Relaxed point defects in Sr12Al14O33 (I-4)

Each is one defect in a periodic cell, named by the atoms that it adds and removes. Nearby atoms may have rearranged, and its site needn't be the most stable one. Unless it was free, the lattice is the bulk crystal's, which may come from another functional.

One interstitial H atom (Al14HO33Sr12, charge +1), loosely relaxed in r2SCAN:
60
Lattice="6.1724 -6.1724 6.1325 6.1724 6.1724 6.1325 -6.1724 -6.1724 6.1325" pbc="T T T"
O 2.513 -0.453 3.364
O -0.799 -2.357 3.748
Al 3.089 -1.541 4.61
Sr 2.964 1.738 4.639
Al 0.203 -3.301 4.78
O 1.81 -2.619 5.165
O 5.304 2.29 5.331
O 3.657 -0.468 5.881
H 0.785 -0.837 5.975
Al 6.163 -6.157 6.126
O 0.163 -0.091 6.074
Sr -0.007 -6.166 6.357
O -0.5 -3.66 6.374
O 2.266 -5.343 6.904
O 4.869 -6.685 7.193
O -4.874 -5.633 7.176
O 2.672 1.847 7.162
Al 3.314 0.22 7.487
Sr 7.489 -3.116 7.603
Sr 4.84 3.135 7.62
Al -1.565 -3.088 7.654
Sr 1.744 -3.064 7.682
Al 3.279 -6.344 7.88
Al -3.295 -5.979 7.889
O 7.408 -0.585 8.107
O 4.936 0.607 8.101
O 2.603 -7.953 8.217
O -2.625 -4.367 8.231
O 2.373 -0.811 8.498
O -0.453 -2.517 8.883
Al 6.17 0.015 9.197
O 3.622 -5.692 9.49
Sr 6.151 -6.142 9.665
O 6.937 -3.781 9.857
O -1.815 -8.787 10.175
O 1.77 -3.551 10.198
O 5.564 -1.215 10.295
O 6.778 1.26 10.279
Al -0.19 -9.449 10.504
Al 0.153 -2.868 10.509
Al 3.066 -4.604 10.747
Sr 3.151 -7.893 10.753
Sr 3.025 -1.306 10.778
Sr 9.299 1.335 10.764
Al 5.943 -2.842 10.902
O -0.542 -11.022 11.22
O 0.513 -1.289 11.208
O 4.324 -3.492 11.26
O 0.822 -8.421 11.456
Sr -0.004 -6.145 12.02
O 2.514 -5.682 12.019
O 6.66 -2.512 12.496
O 3.899 -0.816 13.059
O 3.492 -8.006 13.269
Al 2.854 -6.382 13.616
Sr 4.424 -3.125 13.777
Al 7.72 -3.07 13.785
O 3.814 -5.37 14.627
Sr 6.18 -6.161 14.744
O 6.604 -3.63 15.017

One interstitial H atom (Al14HO33Sr12, charge -1), loosely relaxed in r2SCAN:
60
Lattice="6.1724 -6.1724 6.1325 6.1724 6.1724 6.1325 -6.1724 -6.1724 6.1325" pbc="T T T"
O 2.566 -0.47 3.376
O -0.575 -2.353 3.58
Sr 3.122 1.766 4.545
Al 3.178 -1.543 4.629
Al 0.315 -3.264 4.741
O 1.94 -2.67 5.166
O 3.66 -0.385 5.861
O -0.6 -3.556 6.244
Sr -0.095 -6.063 6.38
O 4.745 -6.631 7
O 2.149 -5.382 7.008
O 2.673 1.909 7.037
O -4.905 -5.631 7.235
H 4.62 -2.972 7.4
Al 3.328 0.304 7.467
Sr 4.912 3.211 7.509
Sr 7.265 -3.103 7.597
Al -1.542 -3.08 7.661
Sr 2.033 -3.01 7.677
Al 3.265 -6.34 7.924
Al -3.31 -6.007 7.884
O 7.345 -0.55 8.08
O 4.913 0.704 8.148
O -2.492 -4.465 8.198
O 2.692 -7.982 8.279
O 2.315 -0.667 8.467
O -0.375 -2.541 8.869
Al 6.171 0.076 9.21
O 3.688 -5.704 9.514
Sr 6.197 -6.085 9.899
O 7.057 -3.714 9.973
O -1.668 -8.726 10.193
O 1.891 -3.537 10.16
O 5.574 -1.15 10.32
O 6.852 1.259 10.318
Al -0.046 -9.475 10.453
Al 0.259 -2.914 10.486
Sr 3.044 -1.294 10.715
Al 3.156 -4.616 10.785
Al 5.99 -2.765 10.94
Sr 3.537 -7.817 10.974
Sr 9.453 1.32 10.952
O -0.375 -11.069 11.125
O 4.374 -3.436 11.268
O 1.033 -8.466 11.358
O -0.747 -3.984 11.403
O 0.579 -1.425 11.375
Sr 0.025 -6.281 12.01
O 5.48 -6.407 12.088
O 2.487 -5.616 12.077
Al 0.022 -0.004 12.245
O 6.673 -2.379 12.537
O 3.831 -0.864 13.021
O 3.4 -8.038 13.488
Al 2.832 -6.358 13.668
Sr 4.416 -3.14 13.786
Al 7.761 -3.013 13.775
Sr 6.081 -6.194 14.343
O 3.725 -5.335 14.739
O 6.615 -3.667 14.922

One interstitial Zn atom (Al14O33Sr12Zn, charge +2), loosely relaxed in r2SCAN:
60
Lattice="6.1724 -6.1724 6.1325 6.1724 6.1724 6.1325 -6.1724 -6.1724 6.1325" pbc="T T T"
O 2.482 -0.468 3.349
O -0.923 -2.228 4.131
Al 3.053 -1.568 4.59
Sr 2.892 1.704 4.689
Al 0.224 -3.37 4.826
O 1.818 -2.698 5.128
O 5.256 2.348 5.372
Zn -0.874 -1.183 5.928
O 3.654 -0.512 5.863
O 0.212 0.207 6.138
Sr 0.056 -6.25 6.346
O -0.427 -3.704 6.449
O 2.321 -5.348 6.814
O -2.219 -6.992 6.946
O -4.843 -5.642 7.143
O 4.946 -6.723 7.222
O 2.713 1.812 7.211
Al 3.332 0.166 7.475
Sr 7.487 -3.14 7.574
Al -1.536 -3.173 7.711
Sr 1.812 -3.069 7.682
Sr 4.857 3.092 7.674
Al 3.318 -6.346 7.797
Al -3.275 -6.001 7.888
O 2.625 -7.96 8.077
O 7.48 -0.647 8.108
O 4.977 0.558 8.051
O -2.668 -4.359 8.257
O 2.431 -0.845 8.533
Sr 0.12 0.062 8.726
O -0.463 -2.494 8.893
Al 6.19 -0.047 9.158
O 3.585 -5.725 9.432
Sr 6.175 -6.079 9.534
O 6.916 -3.794 9.787
O -1.869 -8.826 10.112
O 1.724 -3.605 10.199
O 6.719 1.269 10.199
O 5.59 -1.244 10.282
Al -0.265 -9.448 10.512
Sr 2.772 -7.939 10.512
Al 0.138 -2.864 10.519
Al 3.052 -4.637 10.702
Sr 9.284 1.298 10.67
Sr 3.048 -1.331 10.807
Al 5.929 -2.891 10.864
O -0.555 -11.051 11.19
O 4.298 -3.51 11.207
O 0.546 -1.279 11.173
O 0.668 -8.406 11.523
Sr -0.039 -6.1 12.002
O 2.516 -5.761 11.952
Al 0.016 0.001 12.233
O 6.671 -2.585 12.449
O 3.678 -8.003 13.076
Al 2.883 -6.406 13.559
Sr 4.474 -3.184 13.727
Al 7.731 -3.11 13.737
O 3.873 -5.433 14.564
O 6.679 -3.554 15.07

One interstitial Zn atom (Al14O33Sr12Zn), loosely relaxed in r2SCAN:
60
Lattice="6.1724 -6.1724 6.1325 6.1724 6.1724 6.1325 -6.1724 -6.1724 6.1325" pbc="T T T"
O 2.472 -0.482 3.395
O -0.76 -2.341 3.741
Al 3.056 -1.602 4.612
Sr 2.772 1.717 4.666
Al 0.189 -3.347 4.784
O 1.849 -2.776 5.111
O 5.237 2.228 5.385
O 3.597 -0.573 5.936
Al 6.146 6.132 6.144
Zn 0.051 -0.459 6.232
Sr -0.041 -6.258 6.339
O -0.556 -3.77 6.35
O 2.225 -5.367 6.919
O 4.826 -6.699 7.182
O -4.863 -5.745 7.167
O 2.708 1.811 7.217
Al 3.289 0.165 7.53
Al -1.579 -3.134 7.64
Sr 1.65 -3.007 7.65
Sr 4.827 3.058 7.658
Al 3.224 -6.379 7.886
Al -3.274 -6.054 7.918
O 7.389 -0.635 8.095
O 4.919 0.509 8.133
O 2.608 -8.005 8.239
O -2.633 -4.436 8.208
O 2.336 -0.797 8.6
O -0.537 -2.595 8.942
Sr -0.004 -0.06 9.05
Al 6.148 -0.122 9.236
Sr 6.137 -6.057 9.414
O 3.592 -5.734 9.492
O 6.924 -3.627 9.561
O -1.831 -8.824 10.14
O 1.689 -3.646 10.197
O 6.736 1.2 10.261
O 5.565 -1.328 10.36
Al -0.211 -9.445 10.474
Al 0.093 -2.97 10.538
Sr 3.173 -7.902 10.745
Al 3.027 -4.643 10.748
Sr 3.092 -1.374 10.819
Sr 9.243 1.288 10.785
Al 5.991 -3.154 10.971
O 4.211 -3.464 11.239
O 0.445 -1.359 11.223
O -0.498 -11.028 11.257
O 0.804 -8.38 11.362
O 6.4 -4.926 11.636
Sr -0.036 -6.17 12.057
O 2.528 -5.714 12.053
O 6.713 -2.475 12.513
O 3.892 -0.94 13.127
O 3.438 -8.089 13.241
Sr 1.345 -9.344 13.567
Al 2.849 -6.46 13.641
Sr 4.476 -3.292 13.715
Al 7.715 -3.127 13.789
O 3.827 -5.498 14.691
O 6.61 -3.71 15.026

One interstitial Zn atom (Al14O33Sr12Zn, charge +1, atomic moments summing to 0.5 μB), loosely relaxed in r2SCAN:
60
Lattice="6.1724 -6.1724 6.1325 6.1724 6.1724 6.1325 -6.1724 -6.1724 6.1325" pbc="T T T"
O 2.544 -0.474 3.349
Sr 0.024 -0.119 3.411
O -0.773 -2.401 3.72
Al 3.087 -1.553 4.628
Sr 2.955 1.71 4.632
Al 0.233 -3.346 4.76
O 1.829 -2.655 5.154
O 3.644 -0.453 5.865
Al 6.142 -6.169 6.145
O -0.51 -3.728 6.326
O -2.236 -6.975 6.932
O 2.243 -5.406 6.873
O 4.874 -6.69 7.245
O -4.841 -5.694 7.164
O 2.695 1.857 7.161
Sr 7.53 -3.154 7.51
Al 3.355 0.234 7.476
Sr 4.859 3.143 7.527
Al -1.532 -3.118 7.619
Sr 1.847 -3.091 7.674
Al 3.261 -6.355 7.887
Al -3.255 -5.977 7.889
O 5.003 0.699 7.952
O 7.404 -0.651 8.088
O 2.603 -7.969 8.239
O -2.644 -4.343 8.236
O 2.361 -0.754 8.482
O -0.396 -2.501 8.802
Al 6.164 0.082 9.102
Zn 5.094 -2.724 9.292
O 3.601 -5.713 9.501
O 6.746 -3.757 9.833
O -1.779 -8.767 10.201
O 1.754 -3.543 10.199
O 5.313 -1.015 10.153
O 6.855 1.26 10.202
Al -0.17 -9.474 10.535
Al 0.126 -2.864 10.453
Sr 3.189 -7.903 10.74
Al 3.017 -4.625 10.743
Sr 2.917 -1.217 10.83
Sr 9.333 1.306 10.771
O 4.297 -3.498 11.234
O -0.555 -10.978 11.339
O -0.921 -3.909 11.348
O 0.435 -1.332 11.258
O 0.887 -8.431 11.418
Al 6.044 -3.89 11.461
Sr -0.017 -6.172 11.946
O 2.477 -5.692 12.018
O 6.234 -5.514 11.981
Sr 6.189 -0.151 12.311
O 6.628 -2.654 12.574
O 3.569 -7.982 13.239
Al 2.838 -6.391 13.609
Sr 4.353 -3.053 13.881
Al 7.736 -3.111 13.866
Sr 6.17 -6.165 14.365
O 3.796 -5.356 14.603
O 6.609 -3.713 15.063

One interstitial F atom (Al14FO33Sr12, charge -1), loosely relaxed in r2SCAN:
60
Lattice="6.1724 -6.1724 6.1325 6.1724 6.1724 6.1325 -6.1724 -6.1724 6.1325" pbc="T T T"
O 2.525 -0.473 3.405
O -0.557 -2.347 3.562
Sr 3.094 1.765 4.549
Al 3.139 -1.551 4.647
Al 0.293 -3.259 4.755
O 1.917 -2.681 5.227
O 3.663 -0.418 5.889
Al -6.167 -6.169 6.129
O -0.726 -3.578 6.177
Sr -0.115 -6.051 6.407
O 2.157 -5.4 6.992
O 2.647 1.889 7.045
O 4.76 -6.641 7.059
O -4.898 -5.639 7.236
Al 3.325 0.299 7.484
Sr 4.898 3.208 7.514
Sr 7.147 -3.105 7.582
F 4.672 -2.972 7.557
Al -1.566 -3.109 7.656
Sr 2.25 -3.038 7.732
Al 3.246 -6.365 7.932
Al -3.314 -6.022 7.911
O 7.318 -0.556 8.092
O -2.454 -4.513 8.238
O 4.909 0.713 8.153
O 2.677 -8.003 8.291
O 2.329 -0.677 8.492
O -0.364 -2.558 8.825
Al 6.156 0.081 9.226
O 3.643 -5.688 9.511
Sr 6.163 -6.082 9.852
O 7.035 -3.705 9.976
O -1.723 -8.747 10.193
O 1.875 -3.53 10.196
O 5.551 -1.14 10.34
O 6.852 1.265 10.324
Al -0.087 -9.462 10.461
Al 0.234 -2.898 10.459
Al 3.14 -4.619 10.809
Sr 3.016 -1.282 10.764
Sr 9.412 1.297 10.913
Sr 3.55 -7.847 10.992
Al 5.973 -2.759 10.953
O -0.425 -11.009 11.222
O 4.359 -3.435 11.277
O 0.536 -1.387 11.329
O 0.974 -8.42 11.351
O -0.78 -3.953 11.392
O 5.44 -6.414 12.045
Sr 0.029 -6.225 12.001
O 2.483 -5.621 12.102
O 6.654 -2.388 12.556
O 3.82 -0.896 13.059
O 3.369 -8.067 13.501
Al 2.809 -6.39 13.686
Sr 4.401 -3.173 13.791
Al 7.739 -3.031 13.793
Sr 6.087 -6.245 14.281
O 3.738 -5.381 14.739
O 6.594 -3.692 14.943

One interstitial F atom (Al14FO33Sr12, charge +1), loosely relaxed in r2SCAN:
60
Lattice="6.1724 -6.1724 6.1325 6.1724 6.1724 6.1325 -6.1724 -6.1724 6.1325" pbc="T T T"
O 2.507 -0.45 3.399
O -0.668 -2.268 3.789
Al 3.111 -1.575 4.598
Sr 3.17 1.76 4.566
F -3.056 -4.537 4.752
Al 0.26 -3.311 4.797
O 1.882 -2.687 5.18
O 5.457 2.285 5.432
O 3.689 -0.492 5.854
Al 6.153 -6.18 6.16
Sr -0.089 -6.146 6.386
O -0.395 -3.603 6.416
O 2.222 -5.438 6.941
O 2.64 1.808 7.051
O 4.852 -6.741 7.191
O -4.917 -5.689 7.259
Al 3.28 0.196 7.437
Sr 7.567 -3.185 7.532
Al -1.509 -3.129 7.677
Sr 1.79 -3.109 7.708
Sr 4.865 3.056 7.71
Al 3.253 -6.442 7.898
Al -3.301 -6.05 7.898
O 7.405 -0.652 8.136
O -2.545 -4.458 8.183
O 4.88 0.51 8.15
O 2.658 -8.069 8.258
O 2.232 -0.792 8.382
O -0.437 -2.593 8.966
Al 6.157 -0.056 9.223
O 3.599 -5.776 9.491
Sr 6.136 -6.085 9.57
O 7.123 -3.736 9.844
O -1.814 -8.827 10.13
O 1.899 -3.512 10.231
O 5.548 -1.298 10.32
O 6.743 1.231 10.279
Al -0.196 -9.472 10.494
Al 0.276 -2.877 10.573
Al 3.032 -4.729 10.745
Sr 3.044 -0.778 10.726
Sr 3.149 -8.257 10.751
Sr 9.274 1.289 10.818
Al 6.112 -2.878 10.936
O -0.548 -11.052 11.229
O 4.469 -3.704 11.222
O 0.552 -1.239 11.178
O 0.768 -8.427 11.465
O 5.364 -4.787 11.821
Sr 0.013 -6.203 12.084
O 2.489 -5.679 12.088
O 6.701 -2.423 12.533
O 3.848 -0.933 13.076
O 3.562 -8.028 13.295
Al 2.856 -6.433 13.648
Sr 4.418 -3.23 13.759
Al 7.725 -3.116 13.782
O 3.808 -5.46 14.704
O 6.601 -3.689 15.008
Sr 6.128 -6.197 15.072

One interstitial F atom (Al14FO33Sr12, atomic moments summing to 0.9 μB), loosely relaxed in r2SCAN:
60
Lattice="6.1724 -6.1724 6.1325 6.1724 6.1724 6.1325 -6.1724 -6.1724 6.1325" pbc="T T T"
O 2.523 -0.493 3.391
O -0.703 -2.34 3.698
Sr 0.044 0.042 3.876
Al 3.136 -1.592 4.614
Sr 3.034 1.746 4.627
Al 0.233 -3.308 4.765
O 1.855 -2.679 5.164
O 3.809 -0.576 5.864
O -0.552 -3.624 6.337
O 1.452 0.547 6.319
Sr -0.059 -6.138 6.371
O 2.213 -5.354 6.955
O 4.757 -6.729 7.069
O -4.922 -5.68 7.236
O 2.808 2.025 7.153
Al 3.151 0.217 7.346
Sr 7.412 -3.16 7.586
Sr 4.907 3.139 7.598
Al -1.601 -3.113 7.666
Sr 1.752 -3.073 7.667
Al 3.263 -6.347 7.916
Al -3.331 -6.034 7.905
O 7.336 -0.576 8.095
O 4.828 0.589 8.097
O -2.606 -4.444 8.22
O 2.555 -7.912 8.343
O 2.355 -0.846 8.488
O -0.448 -2.539 8.866
Al 6.086 0.026 9.176
O 3.699 -5.67 9.496
O 6.968 -3.742 9.897
O -1.785 -8.842 10.137
O 1.811 -3.551 10.178
O 5.538 -1.204 10.314
O 6.754 1.241 10.277
Al -0.149 -9.487 10.48
Al 0.186 -2.873 10.494
Sr 3.017 -1.3 10.74
Sr 3.284 -7.873 10.838
Al 3.091 -4.616 10.761
Sr 9.334 1.262 10.809
Al 5.96 -2.809 10.933
O -0.521 -11.005 11.284
O 4.359 -3.512 11.284
O 0.536 -1.324 11.25
O 0.876 -8.446 11.408
O -0.81 -3.914 11.439
Sr 0 -6.177 12.03
O 2.493 -5.67 12.038
F 5.218 -6.655 12.124
Al 12.315 -0.017 12.274
O 6.65 -2.45 12.536
O 3.854 -0.861 13.055
O 3.361 -8.082 13.395
Al 2.806 -6.406 13.635
Sr 4.399 -3.145 13.789
Al 7.731 -3.023 13.811
Sr 6.146 -6.197 14.44
O 3.776 -5.398 14.648
O 6.61 -3.709 14.981

One interstitial Ag atom (AgAl14O33Sr12, charge +1), loosely relaxed in r2SCAN:
60
Lattice="6.1724 -6.1724 6.1325 6.1724 6.1724 6.1325 -6.1724 -6.1724 6.1325" pbc="T T T"
O 2.541 -0.488 3.339
Sr 0.016 -0.002 3.393
O -0.88 -2.4 3.778
Al 3.013 -1.556 4.641
Al 0.158 -3.356 4.779
Sr 2.684 1.646 4.766
O 1.78 -2.714 5.109
O 5.231 2.266 5.321
O 0.761 0.356 5.676
O 3.63 -0.569 5.96
Al 6.153 -6.179 6.143
Sr 0.054 -6.225 6.352
O -0.513 -3.727 6.395
O -2.213 -6.978 6.947
O 2.284 -5.277 6.904
O -4.844 -5.692 7.146
O 4.857 -6.681 7.202
O 2.717 1.86 7.283
Al 3.284 0.196 7.528
Sr 7.492 -3.137 7.562
Sr 1.732 -2.973 7.64
Sr 4.817 3.106 7.605
Al -1.564 -3.132 7.673
Al 3.26 -6.314 7.868
Al -3.257 -5.983 7.897
O 2.533 -7.908 8.149
O 7.423 -0.655 8.143
O 4.942 0.561 8.091
O -2.697 -4.33 8.232
O 2.35 -0.77 8.611
O -0.475 -2.5 8.883
Sr 0.067 0.056 8.982
Al 6.147 -0.048 9.202
O 3.589 -5.726 9.503
O 6.803 -3.763 9.702
O -1.867 -8.807 10.198
O 1.722 -3.577 10.19
O 5.516 -1.249 10.313
O 6.743 1.208 10.275
Al -0.248 -9.423 10.523
Al 0.101 -2.913 10.504
Sr 2.997 -7.938 10.619
Al 3.02 -4.626 10.744
Sr 3.02 -1.342 10.844
Sr 9.247 1.336 10.753
Al 5.882 -2.905 10.868
O -0.519 -11.04 11.21
O 0.456 -1.312 11.204
O 4.259 -3.507 11.287
O 0.762 -8.411 11.477
Sr -0.088 -6.152 12.026
O 2.445 -5.688 12.027
Ag 5.381 -6.862 12.415
O 6.672 -2.593 12.438
O 3.607 -7.952 13.168
Al 2.82 -6.37 13.62
Sr 4.426 -3.142 13.789
Al 7.697 -3.09 13.774
O 3.829 -5.405 14.635
O 6.593 -3.585 15.048

One interstitial Ag atom (AgAl14O33Sr12, charge +3), relaxed in r2SCAN:
60
Lattice="6.1724 -6.1724 6.1325 6.1724 6.1724 6.1325 -6.1724 -6.1724 6.1325" pbc="T T T"
Sr -0.004 -0.068 3.226
O 2.462 -0.432 3.3
O -0.868 -2.263 3.78
Al 3.031 -1.525 4.555
Sr 2.99 1.764 4.583
Al 0.148 -3.247 4.764
O 1.731 -2.543 5.169
O 5.204 2.423 5.351
O 3.749 -0.404 5.699
Sr -0.077 -6.136 6.277
O -0.565 -3.66 6.338
O 2.23 -5.441 6.792
O -4.911 -5.588 7.139
O 2.49 1.895 7.142
O 4.886 -6.731 7.162
Al 3.563 -0.306 7.425
Sr 7.538 -3.048 7.534
Al -1.588 -3.063 7.632
Sr 1.593 -3.293 7.655
O 2.044 0.597 7.732
Sr 4.78 3.059 7.677
Al 3.276 -6.362 7.796
Al -3.318 -5.935 7.835
O 4.951 0.574 8.024
O 7.45 -0.551 8.088
O 2.602 -7.954 8.204
O -2.662 -4.326 8.224
O 3.27 -1.768 8.288
Ag 4.683 -3.382 8.506
O -0.482 -2.46 8.857
Al 6.191 0.033 9.152
O 3.626 -5.566 9.366
O 6.714 -3.834 9.779
O -1.924 -8.814 10.132
O 1.654 -3.6 10.247
O 6.712 1.346 10.193
O 5.595 -1.177 10.283
Al -0.298 -9.383 10.53
Al 0.09 -2.806 10.504
Sr 3.054 -7.893 10.706
Al 3.026 -4.579 10.716
Sr 3.024 -1.299 10.738
Sr 9.203 1.361 10.696
Al 5.89 -2.801 10.918
O 0.527 -1.181 11.078
O -0.608 -11.001 11.189
O 4.263 -3.45 11.265
O 0.733 -8.36 11.46
Sr 0.059 -6.012 11.918
O 2.566 -5.716 11.949
O 6.6 -2.49 12.487
O 3.851 -0.765 12.984
O 3.526 -7.967 13.197
Al 2.876 -6.362 13.57
Sr 4.31 -3.04 13.785
Al 7.583 -2.949 13.839
O 3.847 -5.345 14.56
O 6.507 -3.544 15.044
Sr 6.058 -6.078 15.056
Al 6.14 -6.127 18.349

One interstitial Ag atom (AgAl14O33Sr12, charge -1), loosely relaxed in r2SCAN:
60
Lattice="6.1724 -6.1724 6.1325 6.1724 6.1724 6.1325 -6.1724 -6.1724 6.1325" pbc="T T T"
O 2.573 -0.491 3.377
O -0.624 -2.369 3.591
Al 3.161 -1.571 4.642
Sr 3.144 1.727 4.575
Al 0.277 -3.289 4.729
Sr 3.249 -4.878 4.854
O 1.901 -2.693 5.132
O 3.619 -0.401 5.87
O -0.583 -3.567 6.286
Sr -0.12 -6.107 6.369
O 4.671 -6.642 6.944
O 2.077 -5.369 7.057
O 2.664 1.899 7.057
O -4.939 -5.662 7.249
Al 3.287 0.275 7.482
Sr 4.877 3.196 7.524
Ag 4.606 -3.082 7.62
Sr 7.562 -3.138 7.645
Sr 1.642 -2.981 7.634
Al -1.564 -3.077 7.675
Al 3.229 -6.333 7.928
Al -3.339 -6.04 7.879
O 7.355 -0.561 8.101
O -2.56 -4.454 8.164
O 4.878 0.66 8.167
O 2.663 -7.982 8.289
O 2.243 -0.679 8.471
O -0.471 -2.568 8.954
Al 6.149 0.038 9.214
O 3.68 -5.747 9.534
Sr 6.194 -6.099 9.961
O 7.093 -3.732 10.003
O 1.846 -3.565 10.142
O -1.657 -8.728 10.228
O 5.566 -1.18 10.338
O 6.809 1.232 10.327
Al -0.049 -9.511 10.48
Al 0.231 -2.953 10.548
Sr 3.032 -1.342 10.68
Al 3.123 -4.624 10.765
Al 5.982 -2.799 10.94
Sr 3.506 -7.826 10.959
O 4.364 -3.478 11.274
O 1.066 -8.547 11.398
O 0.57 -1.469 11.424
O -0.744 -4.048 11.46
Sr -0.006 -6.367 12.048
O 2.469 -5.636 12.061
O 5.563 -6.464 12.161
Al -0.009 -0.026 12.252
O 6.649 -2.404 12.545
O 3.809 -0.872 13.006
O 3.441 -7.992 13.491
Al 2.823 -6.327 13.667
Sr 4.405 -3.127 13.802
Al 7.744 -3.023 13.784
Sr 6.035 -6.162 14.447
O 3.686 -5.292 14.744
O 6.6 -3.661 14.937
O 5.789 -4.972 17.191

One interstitial Ag atom (AgAl14O33Sr12, atomic moments summing to 0.4 μB), loosely relaxed in r2SCAN:
60
Lattice="6.1724 -6.1724 6.1325 6.1724 6.1724 6.1325 -6.1724 -6.1724 6.1325" pbc="T T T"
O 2.562 -0.493 3.346
Sr 0.022 -0.055 3.434
O -0.759 -2.382 3.72
Al 3.104 -1.558 4.638
Sr 2.929 1.699 4.645
Al 0.24 -3.332 4.76
O 1.838 -2.652 5.15
O 3.621 -0.443 5.878
Al 6.171 6.146 6.147
O -0.505 -3.679 6.338
O -2.241 -6.961 6.935
O 2.23 -5.411 6.888
O 4.868 -6.673 7.23
O -4.849 -5.665 7.185
O 2.706 1.87 7.169
Al 3.345 0.24 7.495
Sr 4.887 3.156 7.523
Al -1.524 -3.094 7.648
Sr 7.56 -3.13 7.6
Sr 1.811 -3.087 7.666
Al 3.268 -6.342 7.901
Al -3.259 -5.966 7.892
O 4.992 0.697 7.979
O 7.405 -0.624 8.1
O 2.619 -7.965 8.243
O -2.614 -4.345 8.243
O 2.315 -0.724 8.491
Ag 4.843 -2.748 8.736
O -0.412 -2.472 8.853
Al 6.15 0.06 9.138
O 3.618 -5.73 9.525
O 6.877 -3.795 9.847
O -1.755 -8.781 10.241
O 1.747 -3.601 10.158
O 5.327 -1.017 10.204
O 6.857 1.276 10.205
Al -0.148 -9.522 10.534
Al 0.145 -2.906 10.482
Sr 3.197 -7.91 10.751
Al 3.025 -4.637 10.766
Sr 2.99 -1.302 10.815
Sr 9.342 1.307 10.799
O -0.509 -11.103 11.2
O 0.913 -8.504 11.441
O -0.906 -3.965 11.361
Al 6.007 -3.773 11.371
O 4.228 -3.5 11.357
O 0.495 -1.449 11.399
Sr -0.036 -6.244 11.976
O 2.439 -5.73 12.006
O 6.178 -5.412 11.984
Sr 6.177 -0.134 12.309
O 6.642 -2.597 12.554
O 3.589 -7.952 13.266
Al 2.829 -6.369 13.611
Al 7.739 -3.087 13.836
Sr 4.383 -3.046 13.871
Sr 6.142 -6.117 14.323
O 3.768 -5.323 14.609
O 6.615 -3.681 15.038

One interstitial Ag atom (AgAl14O33Sr12, charge +2, atomic moments summing to 0.8 μB), loosely relaxed in r2SCAN:
60
Lattice="6.1724 -6.1724 6.1325 6.1724 6.1724 6.1325 -6.1724 -6.1724 6.1325" pbc="T T T"
O 2.533 -0.479 3.325
Sr 0.005 -0.027 3.27
O -0.894 -2.35 3.832
Al 3.026 -1.548 4.619
Sr 2.851 1.697 4.702
Al 0.152 -3.342 4.79
O 1.751 -2.646 5.127
O 5.257 2.278 5.337
O 0.781 0.333 5.688
O 3.593 -0.51 5.918
Sr 0.045 -6.222 6.349
O -0.502 -3.701 6.412
O -2.231 -6.948 6.92
O 2.287 -5.303 6.879
O 4.865 -6.71 7.196
O -4.876 -5.662 7.162
O 2.696 1.857 7.251
Al 3.282 0.204 7.517
Sr 7.45 -3.126 7.611
Sr 4.819 3.1 7.627
Al -1.565 -3.141 7.693
Sr 1.744 -3.034 7.664
Al 3.266 -6.328 7.852
Al -3.278 -5.968 7.877
O 4.93 0.552 8.097
O 2.539 -7.916 8.154
O -2.713 -4.319 8.25
O 7.436 -0.637 8.154
O 2.321 -0.783 8.554
O -0.479 -2.499 8.899
Sr 0.059 0.055 9.033
Al 6.15 -0.038 9.202
O 3.603 -5.722 9.484
O 6.834 -3.845 9.811
O -1.874 -8.81 10.197
O 1.738 -3.578 10.188
O 5.544 -1.269 10.293
O 6.726 1.234 10.269
Al -0.26 -9.436 10.545
Al 0.126 -2.901 10.519
Sr 2.935 -7.949 10.614
Al 3.027 -4.638 10.738
Sr 9.24 1.336 10.737
Sr 3.029 -1.339 10.818
Al 5.887 -2.905 10.893
O -0.557 -11.053 11.21
O 0.492 -1.302 11.204
O 4.275 -3.534 11.297
O 0.729 -8.424 11.522
Sr -0.077 -6.148 12.034
O 2.461 -5.723 12.005
Al 12.321 -0.008 12.265
Ag 5.369 -6.941 12.368
O 6.638 -2.604 12.474
O 3.616 -7.956 13.172
Al 2.826 -6.369 13.612
Sr 4.409 -3.095 13.8
Al 7.694 -3.087 13.788
O 3.861 -5.401 14.594
O 6.605 -3.582 15.075

One interstitial Be atom (Al14BeO33Sr12, charge +2), loosely relaxed in r2SCAN:
60
Lattice="6.1724 -6.1724 6.1325 6.1724 6.1724 6.1325 -6.1724 -6.1724 6.1325" pbc="T T T"
O 2.497 -0.444 3.349
O -1.017 -2.18 4.42
Al 3.06 -1.558 4.587
Sr 2.997 1.744 4.653
Al 0.213 -3.345 4.918
O 1.825 -2.686 5.125
O 5.301 2.347 5.426
Be -1.067 -1.337 5.859
O 3.655 -0.489 5.851
Al -6.155 -6.171 6.134
O -0.175 -0.224 6.129
Sr 0.074 -6.247 6.36
O -0.361 -3.77 6.54
O 2.357 -5.373 6.803
O -2.219 -6.94 6.944
O -4.838 -5.588 7.134
O 2.684 1.791 7.186
O 4.986 -6.762 7.285
Al 3.339 0.16 7.471
Sr 7.44 -3.142 7.642
Al -1.507 -3.146 7.714
Sr 1.825 -3.088 7.697
Sr 4.871 3.078 7.705
Al 3.35 -6.356 7.807
Al -3.287 -5.955 7.883
O 2.649 -7.977 8.084
O 7.539 -0.63 8.128
O 4.984 0.538 8.052
O -2.688 -4.298 8.249
O 2.419 -0.848 8.511
Sr 0.063 0.011 8.597
O -0.494 -2.486 8.956
Al 6.221 -0.029 9.161
O 3.579 -5.713 9.437
Sr 6.156 -6.116 9.715
O 6.945 -3.831 9.884
O -1.859 -8.816 10.122
O 1.741 -3.583 10.197
O 6.665 1.329 10.191
O 5.641 -1.244 10.283
Al -0.273 -9.485 10.543
Sr 2.705 -7.923 10.516
Al 0.16 -2.851 10.556
Sr 9.26 1.308 10.65
Al 3.056 -4.625 10.71
Sr 3.049 -1.299 10.798
Al 5.937 -2.883 10.9
O -0.61 -11.073 11.223
O 4.303 -3.499 11.226
O 0.576 -1.284 11.229
O 0.643 -8.441 11.575
O 2.482 -5.752 11.939
Sr -0.03 -6.119 12.019
O 6.642 -2.591 12.503
O 3.812 -7.945 12.989
Al 2.939 -6.383 13.525
Sr 4.446 -3.116 13.76
Al 7.733 -3.115 13.764
O 3.864 -5.37 14.549
O 6.699 -3.569 15.107
